Relaxed structures: BaSc2Ni9

The amount of Lu in BaSc2Ni9 was varied, by putting it in place of one Sc atom in cells of 48 and 24 atoms. In each cell the atoms and the lattice relaxed.

BaSc2Ni9 (R-3m), spin-polarized, relaxed in r2SCAN (doubtful):
{"group": "R-3m", "cell": {"a": 4.945, "c": 23.67}, "sites": [["Ba", "3a", 0, 0, 0], ["Ni", "3b", 0, 0, 0.5], ["Ni", "6c", 0, 0, 0.3329], ["Ni", "18h", 0.0043, 0.5021, 0.9131], ["Sc", "6c", 0, 0, 0.1427]]}

Lu substituting for Sc in BaSc2Ni9 (R-3m), 12.5% Lu, spin-polarized, relaxed in PBEsol:
{"group": "R3m", "cell": {"a": 9.818, "c": 23.581}, "sites": [["Ba", "3a", 0, 0, 0.9994], ["Ba", "9b", 0.0001, 0.5, 0], ["Lu", "3a", 0, 0, 0.1419], ["Ni", "3a", 0, 0, 0.3328], ["Ni", "3a", 0, 0, 0.5001], ["Ni", "3a", 0, 0, 0.6672], ["Ni", "9b", 0.0001, 0.5001, 0.6674], ["Ni", "9b", 0.0016, 0.5008, 0.5], ["Ni", "9b", 0.0822, 0.1644, 0.7535], ["Ni", "9b", 0.0842, 0.1685, 0.5799], ["Ni", "9b", 0.1657, 0.0828, 0.2468], ["Ni", "9b", 0.1667, 0.3334, 0.666], ["Ni", "9b", 0.168, 0.084, 0.4204], ["Ni", "18c", 0.0017, 0.2534, 0.0866], ["Ni", "18c", 0.0844, 0.4158, 0.5798], ["Sc", "3a", 0, 0, 0.8575], ["Sc", "9b", 0.1668, 0.3336, 0.4756], ["Sc", "9b", 0.1682, 0.3364, 0.1915]]}

Lu substituting for Sc in BaSc2Ni9 (R-3m), 12.5% Lu, spin-polarized, relaxed in r2SCAN (doubtful):
{"group": "R3m", "cell": {"a": 9.907, "c": 23.697}, "sites": [["Ba", "3a", 0, 0, 0.9993], ["Ba", "9b", 0, 0.5, 0], ["Lu", "3a", 0, 0, 0.1421], ["Ni", "3a", 0, 0, 0.333], ["Ni", "3a", 0, 0, 0.5001], ["Ni", "3a", 0, 0, 0.667], ["Ni", "9b", 0.0001, 0.5001, 0.6672], ["Ni", "9b", 0.0017, 0.5008, 0.5], ["Ni", "9b", 0.082, 0.1641, 0.7534], ["Ni", "9b", 0.0844, 0.1689, 0.58], ["Ni", "9b", 0.1653, 0.0827, 0.2469], ["Ni", "9b", 0.1667, 0.3335, 0.6662], ["Ni", "9b", 0.1683, 0.0842, 0.4203], ["Ni", "18c", 0.0021, 0.2536, 0.0865], ["Ni", "18c", 0.0845, 0.4156, 0.5798], ["Sc", "3a", 0, 0, 0.857], ["Sc", "9b", 0.1668, 0.3336, 0.476], ["Sc", "9b", 0.1682, 0.3364, 0.1911]]}

Lu substituting for Sc in BaSc2Ni9 (R-3m), 25% Lu, spin-polarized, relaxed in PBEsol:
24
Lattice="2.4589 4.2589 0 -2.4589 4.2589 0 -2.4589 -1.4196 15.7321" pbc="T T T"
Ni 0 5.679 0.001
Ni -1.241 2.123 2.024
Ni 0 4.272 2.024
Ni -1.218 6.382 2.024
Lu -2.459 4.259 3.347
Ni 0 2.839 3.935
Sc 0 5.679 4.547
Ni 0 1.41 5.84
Ni -1.238 3.554 5.84
Ni 1.238 3.554 5.84
Ba -2.459 1.42 7.887
Ni 0 2.839 7.901
Ni -2.459 4.259 7.861
Ni -3.701 3.542 9.926
Ni -1.216 3.542 9.926
Ni -2.459 5.694 9.926
Sc -2.459 1.42 11.228
Ni -2.459 4.259 11.798
Sc 0 2.839 12.365
Ni -1.243 0.718 13.67
Ni -2.459 2.824 13.67
Ni -1.216 4.976 13.67
Ni -2.459 1.42 15.7
Ba 0 2.839 15.702

Lu substituting for Sc in BaSc2Ni9 (R-3m), 25% Lu, spin-polarized, relaxed in r2SCAN (doubtful):
24
Lattice="2.4817 4.2985 0 -2.4817 4.2985 0 -2.4817 -1.4328 15.8059" pbc="T T T"
Ni -1.256 2.141 2.031
Ni 0 4.316 2.031
Ni -1.226 6.439 2.031
Lu -2.482 4.299 3.369
Ni 0 2.866 3.954
Sc 0 5.731 4.559
Ni 0 1.419 5.87
Ni -1.253 3.589 5.87
Ni 1.253 3.589 5.87
Ba -2.482 1.433 7.925
Ni 0 2.866 7.931
Ni -2.482 4.299 7.904
Ni -3.739 3.573 9.969
Ni -1.224 3.573 9.969
Ni -2.482 5.75 9.969
Sc -2.482 1.433 11.292
Ni -2.482 4.298 11.854
Sc 0 2.866 12.411
Ni -1.258 0.726 13.737
Ni -2.482 2.846 13.737
Ni -1.224 5.025 13.737
Ni -2.482 1.433 15.783
Ba 0 2.866 15.773
Ni -2.482 4.299 15.802
